Relaxed crystal structures

BaSrBiFeO6 (F-43m), relaxed in r2SCAN+U:
{"group": "F-43m", "cell": {"a": 8.191}, "sites": [["Ba", "4a", 0, 0, 0], ["Sr", "4b", 0.5, 0.5, 0.5], ["Bi", "4c", 0.25, 0.25, 0.25], ["Fe", "4d", 0.75, 0.75, 0.75], ["O", "24g", 0.5055, 0.25, 0.25]]}

RaBaFeWO6 (I-4m2), relaxed in r2SCAN+U:
{"group": "I-4m2", "cell": {"a": 5.896, "c": 8.026}, "sites": [["Ra", "2a", 0, 0, 0], ["Ba", "2b", 0, 0, 0.5], ["Fe", "2c", 0, 0.5, 0.25], ["W", "2d", 0, 0.5, 0.75], ["O", "4f", 0, 0.5, 0.5079], ["O", "8h", 0.2689, 0.7689, 0.25]]}

RaBaFeWO6 (P42/mmc), relaxed in r2SCAN+U:
{"group": "P4_2/mmc", "cell": {"a": 5.779, "c": 8.324}, "sites": [["Ra", "2e", 0, 0, 0.25], ["Ba", "2f", 0.5, 0.5, 0.25], ["Fe", "2c", 0, 0.5, 0], ["W", "2d", 0, 0.5, 0.5], ["O", "4i", 0, 0.5, 0.2682], ["O", "8q", 0.2659, 0.2394, 0]]}

RaBaFeTeO6 (Cccm), relaxed in r2SCAN+U:
{"group": "Cccm", "cell": {"a": 8.011, "b": 8.4, "c": 8.393}, "sites": [["Ra", "4a", 0, 0, 0.25], ["Ba", "4b", 0, 0.5, 0.25], ["Fe", "4e", 0.25, 0.25, 0], ["Te", "4f", 0.25, 0.75, 0], ["O", "8k", 0.25, 0.25, 0.2694], ["O", "8l", 0.0047, 0.7484, 0], ["O", "8l", 0.2466, 0.5195, 0]]}

RaBaFeWO6 (Cccm), relaxed in r2SCAN+U:
{"group": "Cccm", "cell": {"a": 8.026, "b": 8.337, "c": 8.336}, "sites": [["Ra", "4a", 0, 0, 0.25], ["Ba", "4b", 0, 0.5, 0.25], ["Fe", "4e", 0.25, 0.25, 0], ["W", "4f", 0.25, 0.75, 0], ["O", "8k", 0.25, 0.25, 0.2688], ["O", "8l", 0.0079, 0.7489, 0], ["O", "8l", 0.2472, 0.5188, 0]]}

Ba2FeReO6 (I4/mmm), relaxed in r2SCAN+U:
{"group": "I4/mmm", "cell": {"a": 5.789, "c": 8}, "sites": [["Ba", "4d", 0, 0.5, 0.25], ["Fe", "2a", 0, 0, 0], ["Re", "2b", 0, 0, 0.5], ["O", "4e", 0, 0, 0.2563], ["O", "8h", 0.2664, 0.2664, 0]]}

RaBaFeWO6 (I-4m2), relaxed in r2SCAN:
{"group": "I-4m2", "cell": {"a": 5.884, "c": 7.98}, "sites": [["Ra", "2a", 0, 0, 0], ["Ba", "2b", 0, 0, 0.5], ["Fe", "2c", 0, 0.5, 0.25], ["W", "2d", 0, 0.5, 0.75], ["O", "4f", 0, 0.5, 0.5061], ["O", "8h", 0.2679, 0.7679, 0.25]]}

RaBaFeTeO6 (C2/m), relaxed in r2SCAN+U:
{"group": "C2/m", "cell": {"a": 10.245, "b": 5.944, "c": 10.173, "beta": 108.76}, "sites": [["Ra", "4i", 0.1282, 0, 0.3822], ["Ba", "4i", 0.2832, 0, 0.8478], ["Fe", "4i", 0.406, 0, 0.2111], ["Te", "2a", 0, 0, 0], ["Te", "2d", 0, 0.5, 0.5], ["O", "4i", 0.1897, 0, 0.1182], ["O", "4i", 0.387, 0, 0.6209], ["O", "8j", 0.0429, 0.2308, 0.8855], ["O", "8j", 0.1146, 0.2747, 0.6217]]}
